Relaxed structures: amorphous SiO2/HfO2 with an oxide layer of 75% Ga and 25% Lu

Each slab has the added oxide between SiO2 below and HfO2 above. Learned potentials melted, quenched and relaxed it. DFT then relaxed only its middle, for up to 12 steps.

A slab (Ga6Hf24Lu2O108Si24), relaxed in r2SCAN:
164
Lattice="10.5 0 0 0 10.5 0 0 0 29" pbc="T T F"
O 8.038 7.598 5.45
O 1.297 8.131 5.536
O 9.515 9.741 5.473
O 1.598 0.231 5.7
O 1.614 5.299 5.653
O 8.597 4.931 5.836
O 6.602 9.758 5.929
O 2.584 2.646 5.95
Si 0.568 9.525 6.033
Si 8.099 9.102 6.08
O 4.185 0.449 6.411
O 0.085 3.268 6.448
Si 8.619 6.443 6.414
Si 1.216 6.733 6.377
Si 2.69 1.112 6.533
Si 1.607 3.85 6.458
O 10.165 6.702 6.816
Si 9.147 3.828 6.912
O 7.977 2.748 7.078
Si 5.559 10.349 7.069
O 2.138 6.81 7.712
O 8.351 9.051 7.692
O 0.426 9.484 7.66
O 6.371 1.012 7.816
O 7.773 6.522 7.787
O 2.039 4.202 7.976
O 2.243 1.185 8.102
O 9.152 0.88 8.278
Si 7.746 1.691 8.273
O 5.19 9.317 8.301
O 9.245 4.48 8.42
Si 9.56 9.828 8.448
Si 2.451 5.575 8.724
O 6.657 4.666 9.047
Si 8.066 5.465 8.968
O 4.051 5.562 8.97
O 4.293 2.969 9.171
Si 3.147 1.783 9.428
Si 5.104 4.387 9.517
O 7.438 2.212 9.744
Si 4.806 9.589 9.84
O 9.221 9.24 9.923
O 4.019 0.503 9.991
O 1.687 5.676 10.101
O 8.646 6.145 10.407
O 6.318 9.53 10.425
O 2.116 2.285 10.578
O 3.87 8.494 10.644
Si 7.862 9.371 10.816
O 10.072 2.133 10.932
O 5.389 4.482 11.112
Ga 8.346 1.941 11.253
Si 0.886 2.673 11.615
Si 1.932 5.267 11.646
O 8.163 0.143 11.733
Si 9.009 6.902 11.85
O 0.68 4.292 11.918
O 7.834 8.111 11.891
O 3.115 4.305 12.137
Si 3.217 8.039 12.074
O 2.33 6.712 12.237
O 10.321 7.801 12.237
Si 4.652 4.048 12.468
O 7.472 2.528 12.714
O 2.218 9.206 12.683
O 4.792 2.443 12.796
O 1.146 2.034 13.088
O 8.905 5.914 13.133
O 4.448 7.905 13.154
O 5.972 0.255 13.414
Si 6.2 1.872 13.4
Ga 0.551 8.894 13.553
O 10.029 10.496 13.641
Lu 7.898 9.7 13.663
O 5.236 4.811 13.756
Lu 3.86 10.171 13.988
Si 0.557 1.137 14.304
Si 8.835 6.285 14.74
Ga 3.947 6.878 14.714
O 1.88 0.326 14.827
O 2.658 5.601 14.816
O 8.377 7.876 14.77
O 6.38 2.289 14.993
O 7.747 5.263 15.274
O 3.258 8.492 15.298
O 10.314 1.926 15.501
Hf 6.107 4.305 15.515
O 0.244 8.934 15.556
O 7.439 10.117 15.696
O 10.046 6.254 15.834
O 4.319 0.317 15.85
Ga 6.021 0.721 16.136
O 5.054 6.121 16.095
Ga 3.1 4.579 16.177
O 4.451 3.431 16.482
Hf 2.105 9.493 16.521
Hf 8.905 8.917 16.576
Hf 10.223 2.016 17.518
O 1.836 4.568 17.489
O 1.731 7.598 17.492
O 1.344 0.855 17.578
O 6.771 4.316 17.631
O 7.298 7.668 17.574
O 9.005 0.303 17.701
O 9.758 4.06 17.671
Hf 0.238 6.022 17.71
O 6.298 1.417 17.782
Hf 5.675 6.353 18.066
O 9.787 8.107 18.174
O 3.255 9.717 18.21
Ga 5.349 3.047 18.327
O 4.47 4.79 18.805
O 4.475 7.522 18.943
O 3.806 2.322 19.074
Hf 7.654 0.882 19.205
Hf 8.251 4.202 19.156
Hf 2.493 0.789 19.25
O 9.081 2.315 19.259
Hf 2.663 4.153 19.343
O 9.383 5.91 19.288
Hf 2.607 7.954 19.261
Hf 8.226 7.666 19.377
O 1.37 2.562 19.725
O 1.663 6.028 19.687
O 6.886 6.063 19.738
O 6.652 2.713 19.815
O 7.197 9.494 19.751
O 1.47 9.566 19.899
O 2.713 0.8 21.432
O 7.964 0.8 21.436
O 2.711 4.3 21.434
O 7.963 4.299 21.438
O 2.713 7.8 21.43
O 7.965 7.799 21.436
O 0.185 0.8 21.624
O 5.435 0.8 21.628
O 0.183 4.301 21.628
O 5.433 4.298 21.628
O 0.184 7.8 21.627
O 5.437 7.799 21.627
Hf 1.299 2.551 21.915
Hf 6.551 2.55 21.92
Hf 6.55 6.048 21.918
Hf 1.299 6.051 21.914
Hf 1.3 9.55 21.913
Hf 6.551 9.549 21.918
Hf 3.963 0.798 23.018
Hf 9.216 0.798 23.019
Hf 3.962 4.297 23.018
Hf 9.213 4.299 23.022
Hf 3.964 7.798 23.015
Hf 9.214 7.8 23.02
O 5.11 2.549 23.445
O 10.361 2.548 23.442
O 2.668 2.551 23.39
O 7.92 2.552 23.395
O 5.108 6.047 23.44
O 10.361 6.05 23.443
O 2.667 6.054 23.389
O 7.918 6.051 23.394
O 5.11 9.548 23.441
O 10.362 9.55 23.441
O 2.669 9.553 23.387
O 7.919 9.552 23.393

A slab (Ga6Hf24Lu2O108Si24), relaxed in r2SCAN:
164
Lattice="10.5 0 0 0 10.5 0 0 0 29" pbc="T T F"
O 3.55 8.438 5.34
O 6.117 7.909 5.402
O 0.806 8.001 5.535
O 8.722 7.001 5.573
O 2.307 5.9 5.782
O 5.354 0.035 6
O 6.654 5.325 6.043
Si 2.321 7.546 5.963
Si 4.986 8.916 6.027
Si 7.18 6.887 6.133
O 6.625 2.439 6.404
Si 10.06 7.42 6.439
Si 6.469 0.862 6.925
O 7.717 10.283 6.868
O 0.992 3.598 6.976
Si 6.401 3.985 6.985
Si 1.484 5.181 7.03
O 0.138 6.085 7.2
O 9.618 8.591 7.491
O 4.889 4.062 7.555
O 7.299 7.582 7.618
O 2.421 7.739 7.577
O 4.834 8.659 7.633
Si 8.091 9.01 7.856
O 7.447 4.266 8.185
Si 1.266 2.675 8.31
O 2.571 5.163 8.256
O 0.709 1.144 8.423
Si 3.432 8.661 8.428
O 2.777 10.134 8.42
O 6.251 1.048 8.549
O 2.889 2.609 8.502
Si 3.678 4.028 8.622
Si 1.543 0.156 9.388
O 7.772 9.51 9.357
O 0.596 3.375 9.606
Si 7.422 5.109 9.605
O 3.853 7.643 9.71
Si 7.079 0.417 9.789
O 6.188 6.156 9.789
O 8.831 5.85 9.941
O 4.121 4.738 10.032
O 0.422 9.689 10.038
O 8.273 1.469 10.138
Si 4.64 6.303 10.347
O 2.316 0.831 10.619
O 7.345 3.927 10.707
O 6.043 0.304 11.012
Si 8.163 2.653 11.228
Si 0.571 3.599 11.199
Si 9.661 6.108 11.335
O 10.23 7.597 11.278
O 0.508 5.181 11.43
Si 10.307 9.164 11.445
O 4.431 2.058 11.729
O 9.658 2.976 11.791
Si 2.863 1.679 11.866
O 4.584 6.529 11.95
O 1.859 2.966 11.962
O 8.852 9.698 11.995
Si 5.809 1.289 12.323
O 7.199 2.152 12.43
O 0.749 9.636 12.642
O 8.807 5.822 12.654
O 2.739 0.738 13.188
O 6.635 10.153 13.283
Si 8.267 9.942 13.482
Ga 4.934 5.915 13.569
O 6.247 4.683 13.737
O 2.841 8.578 13.726
Si 1.913 9.904 13.688
O 5.272 1.537 13.937
O 8.948 0.679 14.269
Lu 8.262 4.822 14.327
O 3.726 4.632 14.499
O 8.288 8.711 14.542
Ga 5.778 10.496 14.852
Hf 5.397 3.354 15.068
O 5.176 7.005 15.128
Ga 3.717 8.121 15.223
O 1.417 10.344 15.16
O 7.393 3.017 15.278
O 7.801 6.425 15.617
O 4.394 9.742 15.728
Ga 2.652 5.249 15.814
Si 8.546 7.849 15.875
Hf 8.609 1.611 15.951
O 0.824 5.295 16.144
O 10.133 7.778 16.091
O 10.072 2.954 16.198
O 6.898 0.276 16.261
O 2.708 7.043 16.317
Lu 2.882 0.578 16.378
O 4.553 1.984 16.431
O 5.548 4.614 16.636
Hf 6.138 6.589 17.118
O 7.777 8.224 17.314
Hf 0.925 7.157 17.383
Ga 5.763 0.996 17.53
Hf 0.677 3.777 17.605
O 2.718 4.505 17.565
O 9.367 0.701 17.673
O 2.162 9.223 17.689
O 1.712 1.725 17.894
O 7.083 2.227 17.933
O 7.63 5.238 17.898
O 4.973 8.075 18.037
Ga 6.208 3.943 18.378
O 0.07 5.674 18.529
Hf 0.571 10.418 18.538
O 4.375 0.343 18.568
O 10.323 8.498 18.64
O 5.294 5.687 18.871
O 9.801 3.292 19.045
Hf 3.566 8.834 19.105
O 4.652 3.217 19.23
Hf 3.486 5.138 19.336
Hf 8.451 8.875 19.302
Hf 8.528 1.72 19.395
Hf 3.194 1.899 19.426
Hf 8.805 5.189 19.421
O 2.559 7.03 19.493
O 7.284 0.004 19.77
O 2.186 0.053 19.907
O 2.107 3.58 19.886
O 7.436 3.601 19.946
O 7.837 7.066 19.872
O 9.856 0.15 20.022
O 3.366 1.808 21.51
O 8.615 1.805 21.508
O 3.367 5.296 21.508
O 8.615 5.302 21.508
O 3.369 8.797 21.504
O 8.621 8.799 21.508
O 0.836 1.8 21.699
O 6.087 1.802 21.702
O 0.837 5.299 21.699
O 6.088 5.3 21.704
O 0.841 8.8 21.706
O 6.092 8.798 21.697
Hf 1.953 0.052 21.989
Hf 7.205 0.052 21.984
Hf 1.956 3.551 21.991
Hf 7.205 3.551 21.99
Hf 1.956 7.049 21.986
Hf 7.208 7.049 21.99
Hf 4.618 1.8 23.095
Hf 9.867 1.8 23.093
Hf 4.618 5.298 23.096
Hf 9.869 5.299 23.093
Hf 4.621 8.797 23.088
Hf 9.868 8.799 23.095
O 5.763 0.047 23.509
O 0.512 0.052 23.518
O 3.321 0.052 23.46
O 8.569 0.054 23.461
O 0.516 3.548 23.516
O 5.767 3.547 23.52
O 3.323 3.557 23.469
O 8.573 3.557 23.466
O 0.518 7.048 23.516
O 3.325 7.05 23.459
O 5.768 7.052 23.517
O 8.575 7.052 23.465

A slab (Ga6Hf24Lu2O108Si24), relaxed in r2SCAN:
164
Lattice="10.5 0 0 0 10.5 0 0 0 29" pbc="T T F"
O 10.174 3.996 5.394
O 0.719 6.55 5.462
O 10.313 9.225 5.555
O 7.575 3.194 5.696
O 9.475 1.37 5.786
O 2.319 4.42 5.773
O 6.128 1.006 5.872
O 4.923 3.544 6.047
Si 0.816 5 6.027
Si 9.132 2.937 6.103
Si 0.765 8.012 6.166
O 2.261 8.677 6.226
O 4.152 6.164 6.315
Si 10.264 0.127 6.439
Si 6.217 2.586 6.373
O 5.412 8.695 6.449
Si 3.755 4.588 6.546
O 3.888 0.28 6.626
O 1.303 0.606 6.655
Si 5.433 10.312 6.767
Si 2.505 10.096 7.028
Si 4.936 7.294 7.192
O 0.504 5.069 7.625
O 6.242 6.45 7.639
O 9.269 3.171 7.707
O 0.287 7.834 7.71
O 9.679 10.195 7.902
O 6.409 2.52 7.999
O 3.454 4.271 8.109
O 8.171 8.088 8.06
O 6.099 10.469 8.249
Si 9.75 4.507 8.492
O 4.032 7.667 8.496
Si 9.619 8.668 8.46
O 8.523 5.543 8.618
Si 7.463 6.754 8.632
O 2.544 9.824 8.62
Si 6.594 1.3 9.06
Si 4.126 3.259 9.357
Si 3.147 8.579 9.472
O 5.032 1.845 9.643
O 10.249 4.256 10.028
O 1.907 7.683 10.041
O 9.87 8.57 10.059
O 7.704 1.27 10.185
O 2.811 2.83 10.198
O 5.042 4.351 10.163
O 6.903 6.996 10.154
O 3.88 9.242 10.762
Si 0.743 8.432 10.902
O 8.172 5.095 11.263
O 1.372 9.86 11.322
Si 9.536 4.268 11.495
Si 7.136 6.266 11.585
Si 7.763 1.933 11.707
Si 5.374 4.038 11.721
Si 2.85 2.497 11.795
O 9.146 2.737 11.867
O 6.532 2.928 11.921
Si 2.91 9.915 11.917
O 3.264 0.956 12.174
O 0.536 7.511 12.226
O 5.847 5.515 12.278
O 1.463 2.935 12.402
O 4.068 3.434 12.453
O 7.685 0.697 12.734
O 7.761 7.289 12.707
O 10.167 5.062 12.794
O 2.956 8.947 13.219
Ga 9.778 6.842 13.448
Ga 2.131 7.373 13.496
O 9.9 9.812 13.53
O 2.802 5.707 13.689
Si 8.445 10.403 13.905
Lu 1.251 4.111 14.073
Ga 7.126 7.599 14.51
O 7.791 3.943 14.739
O 0.733 7.045 14.73
O 7.431 9.396 14.69
Ga 0.292 0.236 14.915
O 1.14 1.841 14.942
O 8.705 6.764 14.983
O 8.891 0.842 15.202
Lu 4.079 5.398 15.384
O 5.728 6.994 15.482
O 2.817 3.64 15.591
Ga 8.797 5.064 15.706
O 10.485 4.357 15.868
O 6.092 1.337 16.042
Ga 6.966 2.945 15.956
O 0.996 9.562 16.041
Si 2.212 2.217 16.124
O 3.189 7.398 16.061
O 3.231 1.02 16.374
O 5.63 4.152 16.423
Hf 1.333 7.745 16.551
Hf 7.673 0.181 16.797
O 6.153 9.38 17.088
Hf 5.023 7.729 17.282
O 8.34 2.44 17.352
O 1.35 2.543 17.512
Hf 4.788 0.648 17.575
O 8.79 5.435 17.553
O 9.058 9.521 17.583
O 3.868 5.761 17.752
O 3.819 9.316 17.829
Hf 0.052 4.241 17.931
O 1.108 5.97 17.858
O 4.108 2.539 18.221
Hf 5.131 4.284 18.343
O 6.256 6.574 18.487
O 6.601 1.001 18.609
O 1.106 8.438 18.605
Hf 7.917 2.306 19.341
Hf 7.935 5.895 19.307
Hf 9.939 9.441 19.259
O 1.265 0.445 19.41
Hf 2.375 2.209 19.365
O 6.763 4.052 19.406
Hf 2.537 5.789 19.367
Hf 2.674 9.427 19.441
O 1.393 4.029 19.509
O 9.247 4.106 19.71
O 3.827 0.617 19.785
O 9.107 7.596 19.825
O 9.135 0.732 19.878
O 3.844 4.328 19.938
O 3.529 7.559 19.857
O 2.6 2.388 21.506
O 7.851 2.39 21.51
O 2.592 5.874 21.508
O 7.841 5.874 21.51
O 2.599 9.378 21.507
O 7.851 9.378 21.508
O 5.125 2.384 21.703
O 10.374 2.38 21.7
O 5.117 5.882 21.709
O 10.368 5.877 21.705
O 5.121 9.379 21.704
O 10.375 9.375 21.697
Hf 4.01 0.633 21.992
Hf 9.261 0.627 21.99
Hf 4.004 4.131 21.995
Hf 9.251 4.127 21.996
Hf 4.004 7.63 21.996
Hf 9.256 7.626 21.993
Hf 1.342 2.379 23.088
Hf 6.593 2.383 23.093
Hf 1.337 5.875 23.092
Hf 6.588 5.88 23.096
Hf 1.341 9.375 23.088
Hf 6.591 9.38 23.09
O 0.194 0.625 23.515
O 2.632 0.631 23.456
O 5.444 0.631 23.518
O 7.884 0.632 23.457
O 0.187 4.126 23.522
O 2.628 4.129 23.466
O 5.437 4.131 23.524
O 7.878 4.131 23.471
O 0.19 7.628 23.52
O 2.629 7.628 23.463
O 5.44 7.634 23.526
O 7.881 7.628 23.461

A slab (Ga6Hf24Lu2O108Si24), relaxed in r2SCAN:
164
Lattice="10.5 0 0 0 10.5 0 0 0 29" pbc="T T F"
O 3.506 0.895 5.347
O 6.03 0.002 5.475
O 0.724 1.404 5.498
O 8.492 1.073 5.576
O 3.828 8.836 5.787
Si 4.524 10.298 6.011
Si 2.151 1.126 6.23
O 1.508 7.546 6.348
Si 7.138 0.727 6.42
Si 9.848 1.529 6.355
O 7.426 4.479 6.404
O 4.62 3.964 6.46
O 1.972 4.996 6.557
O 9.909 5.659 6.638
O 9.697 3.078 6.762
Si 2.565 8.672 6.831
O 6.497 2.115 6.991
Si 0.924 6.165 7.022
O 1.912 10.171 6.952
O 2.488 2.455 7.126
Si 6.124 3.7 7.063
Si 3.104 3.962 7.127
Si 8.919 4.444 7.11
O 4.598 0.019 7.649
O 7.571 10.186 7.604
O 9.974 0.565 7.668
O 3.237 8.404 8.305
Si 8.942 10.105 8.486
O 6.092 4.233 8.606
O 3.309 4.565 8.592
O 0.801 6.593 8.591
O 8.658 4.427 8.728
O 9.435 8.549 8.721
Si 4.135 9.627 8.934
Si 4.675 4.273 9.465
O 5.429 9.132 9.779
O 8.662 0.459 9.908
O 3.125 10.33 9.996
O 4.346 2.792 10.094
Si 0.907 6.373 10.176
Si 8.822 4.792 10.271
O 10.298 5.318 10.637
O 4.723 5.299 10.731
O 2.256 5.804 10.878
O 8.695 3.362 11.011
O 7.796 5.842 10.953
O 0.703 7.763 11.012
Si 5.718 8.936 11.349
Si 8.467 10.482 11.373
Si 3.112 10.276 11.588
Si 4.135 2.523 11.665
Si 3.481 5.37 11.82
O 5.939 7.436 11.798
O 7.037 9.823 11.817
O 3.059 1.334 12.05
O 5.522 1.926 12.144
O 0.399 2.029 12.091
O 4.409 9.504 12.147
O 9.594 9.555 12.148
Si 9.477 2.685 12.23
Si 7.149 6.46 12.301
Si 0.494 8.68 12.255
O 1.738 9.753 12.334
O 8.409 1.317 12.386
O 3.449 3.81 12.383
O 6.483 5.207 13.123
O 3.496 6.264 13.182
Ga 6.752 1.5 13.282
O 8.054 7.368 13.27
O 9.313 3.56 13.544
Lu 1.502 1.238 13.726
O 0.3 8.032 13.751
Lu 8.623 9.143 14.219
O 6.691 2.915 14.502
O 7.188 0.284 14.633
Si 6.433 4.561 14.603
O 10.239 0.191 14.701
O 3.13 0.38 14.737
Ga 9.216 4.436 15.085
O 10.458 5.737 15.127
Hf 3.577 6.159 15.17
O 4.992 4.793 15.279
Si 0.268 7.285 15.255
O 1.227 2.467 15.542
O 7.613 5.126 15.547
Ga 7.148 1.634 15.918
Ga 10.283 1.383 16.014
O 2.317 4.906 16.005
O 1.668 7.629 16.037
O 9.438 8.026 15.968
O 8.868 2.659 16.111
O 4.72 7.483 16.155
Ga 3.792 0.638 16.302
O 5.368 1.672 16.467
Hf 1.835 3.471 17.169
O 3.692 9.763 17.647
O 7.635 1.067 17.66
O 3.177 1.827 17.698
O 0.092 1.606 17.826
O 10.448 4.158 17.82
O 0.21 9.503 17.842
O 3.721 4.264 17.939
Hf 5.073 8.175 17.92
Ga 1.724 8.26 17.92
O 7.073 8.912 17.892
O 6.998 3.723 18.032
Hf 9.079 8.197 18.027
Hf 5.116 2.836 18.097
Hf 8.86 2.688 18.291
O 0.365 7.105 18.544
O 3.195 7.259 18.544
O 8.517 6.438 18.868
O 5.566 6.498 18.989
Hf 7.089 10.496 19.341
Hf 0.208 0.305 19.446
O 5.328 1.34 19.393
Hf 7.031 5.215 19.409
Hf 10.447 5.393 19.373
Hf 3.674 5.531 19.431
Hf 3.419 0.354 19.451
O 1.817 4.65 19.735
O 8.852 1.344 19.782
O 5.307 9.339 19.844
O 8.851 9.283 19.803
O 1.901 9.359 19.791
O 1.808 1.419 19.863
O 5.266 4.116 19.933
O 8.831 4.093 19.898
O 0.08 0.018 21.525
O 3.575 0.015 21.529
O 7.079 0.016 21.531
O 0.081 5.266 21.521
O 3.566 5.267 21.521
O 7.071 5.266 21.517
O 0.081 2.74 21.724
O 3.578 2.739 21.722
O 7.082 2.741 21.719
O 0.074 7.991 21.716
O 3.574 7.991 21.722
O 7.075 7.99 21.713
Hf 1.829 3.857 22.009
Hf 5.328 3.856 22.003
Hf 8.832 3.855 22.006
Hf 1.824 9.108 22.01
Hf 5.326 9.108 22.013
Hf 8.826 9.108 22.009
Hf 0.08 1.269 23.113
Hf 3.58 1.27 23.113
Hf 7.081 1.273 23.113
Hf 0.074 6.522 23.106
Hf 3.572 6.518 23.107
Hf 7.073 6.52 23.102
O 1.831 2.42 23.54
O 5.332 2.42 23.532
O 8.83 2.421 23.539
O 1.825 5.228 23.483
O 5.321 5.227 23.472
O 8.825 5.23 23.473
O 1.821 7.67 23.536
O 5.326 7.668 23.535
O 8.822 7.67 23.533
O 1.827 10.477 23.485
O 5.329 10.478 23.486
O 8.834 10.477 23.483

A slab (Ga6Hf24Lu2O108Si24), relaxed in r2SCAN:
164
Lattice="10.5 0 0 0 10.5 0 0 0 29" pbc="T T F"
O 4.682 3.587 5.437
O 3.889 1.062 5.521
O 7.399 4.626 5.549
O 5.248 6.187 5.514
O 4.439 8.883 5.611
O 2.062 2.992 5.874
Si 5.783 4.693 5.932
O 0.279 1.008 5.953
O 9.86 3.636 6.125
Si 3.622 2.554 6.16
O 8.658 9.953 6.21
O 9.553 6.292 6.283
Si 5.192 7.603 6.309
Si 4.602 10.347 6.318
Si 0.587 2.57 6.445
Si 8.778 4.847 6.449
O 6.201 0.14 6.486
O 6.732 8.081 6.586
O 0.325 8.695 6.72
Si 10.162 10.208 6.751
Si 7.301 9.563 6.988
Si 10.303 7.266 7.374
O 5.727 4.439 7.525
O 4.367 7.405 7.679
O 3.867 2.398 7.779
O 4.069 10.345 7.863
O 8.222 4.952 7.996
O 1.017 6.368 7.99
O 0.714 2.523 8.061
O 10.142 0.188 8.305
O 9.318 7.638 8.618
O 7.586 9.566 8.591
Si 6.739 4.906 8.682
Si 4.22 1.172 8.805
Si 10.347 1.604 9.072
O 3.252 5.742 9.098
Si 4.479 6.776 9.153
O 5.987 6.185 9.34
O 8.822 2.094 9.357
Si 1.697 6.033 9.422
Si 8.437 8.591 9.576
O 5.611 1.241 9.693
O 6.899 3.845 9.834
O 3.11 1.182 9.999
O 1.234 7.372 10.222
O 4.205 7.884 10.29
Si 8.21 3.117 10.444
O 0.603 1.556 10.481
O 1.419 4.843 10.494
O 9.612 9.287 10.515
O 7.639 7.738 10.706
O 1.663 9.754 10.875
Si 0.581 8.611 10.977
Si 1.942 0.837 11.052
O 9.315 4.03 11.078
Si 6.12 1.127 11.283
O 7.07 10.374 11.558
O 7.283 2.394 11.657
O 3.625 5.796 11.717
Si 4.04 7.352 11.83
Si 2.322 4.861 11.904
Si 7.028 7.088 12.076
O 7.481 5.56 12.239
O 4.965 1.393 12.333
O 2.755 3.424 12.353
O 5.521 7.382 12.418
O 0.077 8.097 12.442
Lu 8.764 9.755 12.642
O 2.134 1.039 12.669
O 3.041 8.164 12.739
Lu 9.692 5.177 12.757
O 1.313 5.65 12.941
Ga 7.019 3.815 12.999
O 10.087 0.69 13.061
O 7.748 7.918 13.301
Ga 3.992 2.536 13.371
Ga 1.568 7.526 13.506
O 5.388 3.97 13.659
Si 0.988 0.698 13.841
O 8.627 3.716 13.86
O 1.394 9.691 14.361
O 9.016 6.184 14.699
Si 8.226 7.589 14.871
O 9.197 8.89 15.018
O 0.872 1.639 15.131
O 3.955 2.394 15.195
O 1.103 7.18 15.216
O 3.321 5.292 15.293
Hf 4.841 4.133 15.725
Ga 0.449 8.89 15.667
O 0.265 4.255 15.759
Hf 8.721 4.402 15.83
O 6.93 3.403 15.933
Ga 1.682 5.502 15.949
O 7.043 7.405 15.9
Hf 0.571 2.46 16.936
O 9.031 2.944 17.239
O 2.279 3.442 17.348
O 5.454 5.519 17.372
O 0.695 8.868 17.433
O 8.331 0.47 17.483
Hf 6.978 1.963 17.489
O 5.017 3.128 17.532
O 8.763 5.588 17.592
O 5.313 0.7 17.749
O 1.72 0.886 17.681
O 1.403 5.983 17.715
Hf 6.711 7.015 17.9
Hf 3.556 1.779 18.011
Hf 10.283 7.135 18.336
O 8.457 8.12 18.303
O 5.551 8.355 18.583
O 0.225 3.269 18.983
O 7.117 3.17 19.086
Hf 8.917 4.189 19.147
Hf 1.462 9.898 19.134
Hf 8.718 9.938 19.111
Hf 1.905 4.502 19.151
Hf 5.215 4.456 19.153
Ga 5.306 9.992 19.261
O 3.461 0.169 19.513
O 3.499 3.051 19.541
O 10.418 0.512 19.615
O 3.57 5.638 19.622
O 6.911 5.755 19.599
O 6.986 0.296 19.706
O 10.408 5.667 19.715
O 0.164 8.414 19.741
O 1.739 4.518 21.295
O 5.238 4.518 21.295
O 8.733 4.519 21.298
O 1.749 9.768 21.292
O 5.25 9.768 21.296
O 8.744 9.77 21.292
O 1.741 1.797 21.485
O 5.243 1.796 21.492
O 8.742 1.8 21.489
O 1.743 7.046 21.489
O 5.245 7.047 21.491
O 8.744 7.047 21.49
Hf 3.492 0.683 21.775
Hf 6.993 0.683 21.778
Hf 10.492 0.685 21.771
Hf 3.493 5.934 21.776
Hf 6.992 5.932 21.779
Hf 10.492 5.934 21.778
Hf 1.739 3.269 22.878
Hf 5.239 3.271 22.881
Hf 8.739 3.27 22.882
Hf 1.746 8.521 22.877
Hf 5.247 8.52 22.882
Hf 8.746 8.521 22.879
O 10.495 9.816 23.244
O 3.487 2.125 23.301
O 6.991 2.123 23.306
O 10.491 2.122 23.302
O 3.488 4.568 23.253
O 6.982 4.565 23.256
O 10.484 4.565 23.252
O 3.494 7.377 23.301
O 6.997 7.373 23.307
O 10.496 7.374 23.305
O 3.497 9.819 23.253
O 6.998 9.816 23.255

A slab (Ga6Hf24Lu2O108Si24), relaxed in r2SCAN:
164
Lattice="10.5 0 0 0 10.5 0 0 0 29" pbc="T T F"
O 6.337 0.711 5.431
O 6.951 3.549 5.361
O 4.456 2.57 5.731
O 8.089 6.135 5.686
O 9.718 8.455 5.743
Si 6.037 2.273 5.872
O 7.079 8.586 5.913
O 1.895 8.942 5.895
O 0.237 0.528 6.038
Si 7.242 4.876 6.333
Si 8.378 7.651 6.279
Si 0.393 9.435 6.337
O 2.039 2.406 6.368
O 3.613 6.975 6.422
O 4.548 9.423 6.402
Si 6.135 9.835 6.352
O 5.799 5.492 6.727
Si 3.227 8.515 6.75
Si 0.662 1.818 6.944
O 9.952 2.892 6.859
Si 3.451 2.865 6.987
O 3.433 4.455 7.269
Si 4.321 5.8 7.293
O 6.229 2.314 7.47
O 8.01 4.345 7.678
O 6.647 10.227 7.849
O 8.595 7.397 7.866
O 0.296 9.447 7.95
Si 8.977 3.139 8.142
O 2.76 8.645 8.324
O 3.767 2.085 8.404
Si 6.831 1.205 8.47
O 0.946 1.65 8.555
O 8.358 1.677 8.573
O 4.397 6.359 8.789
Si 1.286 8.733 9.011
O 0.512 7.299 9.188
Si 9.375 7.386 9.283
O 9.889 3.516 9.461
O 5.988 1.289 9.826
Si 0.561 2.455 9.921
Si 3.369 2.478 9.945
O 7.204 3.515 9.984
O 8.681 8.696 10.053
O 1.969 3.261 10.177
O 9.034 6.132 10.185
Si 5.052 6.797 10.229
O 5.97 8.177 10.224
O 1.295 9.419 10.435
O 4.578 3.439 10.466
Si 6.006 2.707 10.621
Ga 7.892 4.948 10.69
O 3.366 1.167 10.903
Si 7.336 8.746 10.949
O 6.147 5.811 10.993
O 0.149 1.54 11.172
O 3.838 6.838 11.324
O 7.112 10.219 11.556
Ga 0.711 10.405 11.813
O 6.323 2.273 12.144
O 7.695 7.841 12.305
Si 3.369 0.873 12.51
O 7.942 4.804 12.546
Si 6.357 0.716 12.582
Ga 6.73 6.281 12.801
O 4.841 0.242 12.883
Si 3.808 6.332 12.869
O 2.167 10.422 12.925
O 3.92 4.727 13.085
O 9.932 9.817 13.142
O 3.171 2.268 13.311
O 10.403 6.498 13.585
O 5.166 6.888 13.594
O 2.498 6.828 13.672
O 1.476 4.369 13.789
O 7.269 0.781 13.932
Hf 9.078 7.921 13.909
Si 2.981 3.706 13.951
Si 1.268 5.924 14.224
Ga 9.266 0.509 14.43
Hf 8.266 4.235 14.438
O 7.647 6.49 14.498
O 9.204 2.366 14.796
O 6.499 4.01 15.034
O 8.317 9.408 15.08
Ga 6.473 0.198 15.494
O 3.252 3.686 15.545
O 5.385 9.255 15.514
Lu 5.768 7.251 15.742
O 5.145 1.404 15.899
O 1.15 5.986 15.864
O 9.59 7.52 15.988
O 9.325 4.768 16.075
O 10.207 0.405 16.332
Ga 5.942 2.961 16.418
Si 10.171 6.082 16.563
O 3.977 7.209 16.706
Hf 9.591 2.406 16.914
Lu 4.047 10.103 16.962
O 7.456 0.211 17.101
Hf 8.677 9.14 17.063
O 7.603 2.757 17.322
O 0.809 3.212 17.405
Hf 2.757 3.521 17.46
O 7.074 7.995 17.468
O 2.09 9.127 17.478
O 4.989 3.858 17.663
O 2.727 1.298 17.844
Hf 0.975 0.037 18.201
O 10.112 6.201 18.153
O 2.996 5.214 18.454
Hf 3.18 7.279 18.47
O 5.32 1.031 18.559
O 9.441 1.339 18.629
O 10.008 9.007 18.648
O 4.439 9.032 18.812
Hf 7.319 1.437 18.946
O 4.97 6.554 19.41
Hf 6.275 8.22 19.353
Hf 4.926 4.506 19.532
Hf 3.757 1.129 19.7
Hf 10.034 7.343 19.741
O 3.425 3.068 19.772
O 1.546 7.026 19.843
O 6.638 3.188 19.887
O 7.827 6.962 19.924
O 7.161 10.029 19.856
O 2.026 10.443 19.918
O 0.435 1.429 21.536
O 5.683 1.429 21.543
O 0.435 4.93 21.538
O 5.684 4.929 21.544
O 0.435 8.428 21.538
O 5.685 8.428 21.543
O 2.962 1.424 21.738
O 8.21 1.424 21.738
O 2.962 4.925 21.736
O 8.211 4.925 21.738
O 2.963 8.425 21.735
O 8.213 8.424 21.739
Hf 1.85 3.174 22.021
Hf 7.098 3.175 22.027
Hf 1.849 6.674 22.021
Hf 7.099 6.674 22.027
Hf 1.85 10.174 22.022
Hf 7.099 10.173 22.027
Hf 4.435 1.423 23.128
Hf 9.687 1.424 23.122
Hf 4.434 4.924 23.127
Hf 9.686 4.924 23.123
Hf 4.434 8.423 23.126
Hf 9.687 8.422 23.125
O 0.482 3.175 23.493
O 3.289 3.175 23.549
O 5.731 3.176 23.501
O 8.542 3.175 23.549
O 0.483 6.677 23.495
O 3.289 6.674 23.548
O 5.73 6.677 23.501
O 0.482 10.178 23.495
O 3.29 10.174 23.549
O 5.731 10.176 23.499
O 8.541 6.673 23.552
O 8.542 10.174 23.55
